Relaxed surfaces of Bi4Sr9Ba3I4Br8 (P4/mmm)

Miller indices refer to the conventional cell with roughly a = 13.3 Å, c = 6.7 Å. A slab's termination, or an adsorbate's site, needn't be the most stable one. Unless it was free, the lattice is the bulk crystal's, which may come from another functional.

A (001) slab (6 Ba, 8 Bi, 16 Br, 8 I and 18 Sr atoms), relaxed in r2SCAN with the first 28 atoms held:
56
Lattice="13.3213 0 0 0 13.3213 0 0 0 25.7853" pbc="T T F"
Sr 0 0 11.228
Br 3.242 0 11.228
Ba 6.661 0 11.228
Br 10.08 0 11.228
Br 0 3.242 11.228
Br 6.661 3.326 11.228
Ba 0 6.661 11.228
Br 3.326 6.661 11.228
Ba 6.661 6.661 11.228
Br 9.995 6.661 11.228
Br 6.661 9.995 11.228
Br 0 10.08 11.228
Bi 0 0 14.557
Sr 3.313 0 14.557
Bi 6.661 0 14.557
Sr 10.008 0 14.557
Sr 0 3.313 14.557
I 3.333 3.333 14.557
Sr 6.661 3.33 14.557
I 9.988 3.333 14.557
Bi 0 6.661 14.557
Sr 3.33 6.661 14.557
Bi 6.661 6.661 14.557
Sr 9.991 6.661 14.557
Sr 0 10.008 14.557
I 3.333 9.988 14.557
Sr 6.661 9.991 14.557
I 9.988 9.988 14.557
I 3.328 3.328 7.613
I 9.993 3.328 7.613
I 3.328 9.993 7.613
I 9.993 9.993 7.613
Bi 6.661 0 7.774
Bi 0 6.661 7.774
Bi 6.661 6.661 7.762
Bi 0 0 7.884
Sr 3.319 0 8.106
Sr 10.002 0 8.106
Sr 0 3.319 8.106
Sr 6.661 3.329 8.062
Sr 3.329 6.661 8.062
Sr 9.992 6.661 8.062
Sr 0 10.002 8.106
Sr 6.661 9.992 8.062
Sr 0 0 17.704
Br 3.226 0 17.698
Br 10.095 0 17.698
Br 0 3.226 17.698
Br 6.661 3.324 17.701
Br 3.324 6.661 17.701
Br 9.998 6.661 17.701
Br 6.661 9.998 17.701
Br 0 10.095 17.698
Ba 6.661 0 17.868
Ba 0 6.661 17.868
Ba 6.661 6.661 17.872

A (110) slab (6 Ba, 8 Bi, 16 Br, 8 I and 18 Sr atoms), relaxed in r2SCAN:
56
Lattice="6.6569 0 0 0 18.8392 0 0 0 34.6392" pbc="T T F"
I 0 0.096 7.808
Bi 0 13.91 7.851
Ba 3.328 14.094 7.918
Sr 0 16.468 9.948
Br 3.328 16.45 10.171
Sr 0 2.016 10.271
Br 3.328 7.373 10.27
Br 3.328 2.304 10.367
Br 3.328 11.716 10.4
Sr 0 11.991 10.361
Sr 0 7.245 10.464
I 0 4.687 12.378
Ba 3.328 18.714 12.546
Bi 0 9.493 12.626
Sr 3.328 9.527 12.631
I 0 14.225 12.707
Bi 0 18.71 12.655
Br 3.328 7.122 14.82
Sr 0 2.284 14.902
Br 3.328 2.32 14.919
Sr 0 7.064 14.912
Br 3.328 11.741 14.945
Sr 0 11.851 14.99
Sr 0 16.481 15.057
Br 3.328 16.474 15.09
Bi 0 4.692 17.201
Ba 3.328 4.693 17.233
I 0 9.433 17.258
I 0 0.014 17.381
Bi 0 14.112 17.438
Ba 3.328 14.112 17.406
Br 3.328 7.055 19.55
Sr 0 2.431 19.649
Sr 0 7.061 19.583
Br 3.328 2.321 19.694
Sr 0 11.703 19.737
Br 3.328 11.739 19.72
Sr 0 16.484 19.727
Br 3.328 16.542 19.819
I 0 4.806 21.932
Bi 0 0.074 22.013
Sr 3.328 0.107 22.008
Bi 0 9.291 21.984
Ba 3.328 9.295 22.093
I 0 14.106 22.262
Br 3.328 2.296 24.239
Sr 0 16.664 24.176
Sr 0 2.572 24.278
Br 3.328 11.724 24.272
Sr 0 11.436 24.368
Br 3.328 16.792 24.369
Br 3.328 7.03 24.468
Sr 0 7.048 24.691
Ba 3.328 4.674 26.721
Bi 0 4.49 26.788
I 0 9.516 26.831

A (100) slab (3 Ba, 4 Bi, 8 Br, 4 I and 9 Sr atoms), relaxed in r2SCAN with the first 14 atoms held:
28
Lattice="6.6569 0 0 0 13.3213 0 0 0 25.7939" pbc="T T F"
Sr 0 0 11.248
I 0 3.333 11.227
Sr 0 6.661 11.23
Br 3.328 6.661 11.234
I 0 9.988 11.227
Br 3.328 0 11.319
Bi 0 0 14.561
Sr 3.328 0 14.561
Br 3.328 3.242 14.561
Sr 0 3.313 14.561
Bi 0 6.661 14.561
Ba 3.328 6.661 14.561
Sr 0 10.008 14.561
Br 3.328 10.08 14.561
Br 3.328 3.327 7.696
Br 3.328 9.994 7.696
Bi 0 6.661 7.849
Bi 0 0 7.857
Sr 0 3.329 7.922
Sr 0 9.992 7.922
Ba 3.328 6.661 7.984
Ba 3.328 0 8.064
Sr 0 0 17.738
Br 3.328 0 17.677
Sr 0 6.661 17.767
Br 3.328 6.661 17.834
I 0 3.33 17.962
I 0 9.991 17.962

A (101) slab (6 Ba, 8 Bi, 16 Br, 8 I and 18 Sr atoms), relaxed in r2SCAN with the first 28 atoms held:
56
Lattice="13.3213 0 0 0 14.892 0 0 0 29.1995" pbc="T T F"
Sr 0 4.464 12.367
Br 3.242 4.464 12.367
Ba 6.661 4.464 12.367
Br 10.08 4.464 12.367
Bi 0 11.91 12.367
Sr 3.33 11.91 12.367
Bi 6.661 11.91 12.367
Sr 9.991 11.91 12.367
Br 0 1.564 13.816
Br 6.661 1.488 13.854
Sr 0 8.915 13.864
I 3.333 8.933 13.855
Sr 6.661 8.93 13.856
I 9.988 8.933 13.855
Bi 0 5.951 15.345
Sr 3.313 5.951 15.345
Bi 6.661 5.951 15.345
Sr 10.008 5.951 15.345
Ba 0 13.397 15.345
Br 3.326 13.397 15.345
Ba 6.661 13.397 15.345
Br 9.995 13.397 15.345
Sr 0 2.988 16.826
I 3.333 2.97 16.835
Sr 6.661 2.972 16.833
I 9.988 2.97 16.835
Br 6.661 10.415 16.835
Br 0 10.339 16.873
I 3.322 6.051 7.805
I 9.999 6.051 7.805
Sr 6.661 5.946 8.383
Sr 0 5.961 8.451
Bi 6.661 2.876 9.239
Bi 0 2.92 9.347
Sr 3.321 3.117 9.57
Sr 10 3.117 9.57
I 3.329 14.762 10.528
I 9.993 14.762 10.528
Br 6.661 7.387 10.972
Sr 0 0.077 11.109
Sr 6.661 0.054 11.079
Br 0 7.285 11.085
Br 3.23 7.383 18.122
Br 10.091 7.383 18.122
Sr 0 7.535 18.09
Sr 3.329 0.02 18.3
Sr 9.992 0.02 18.3
Ba 6.661 7.582 18.259
Bi 0 0.047 18.441
Bi 6.661 0.019 18.445
Br 0 4.701 19.545
Br 6.661 4.573 19.598
Ba 6.661 1.842 21.122
Ba 0 1.947 21.075
Br 3.324 1.389 21.234
Br 9.997 1.389 21.234
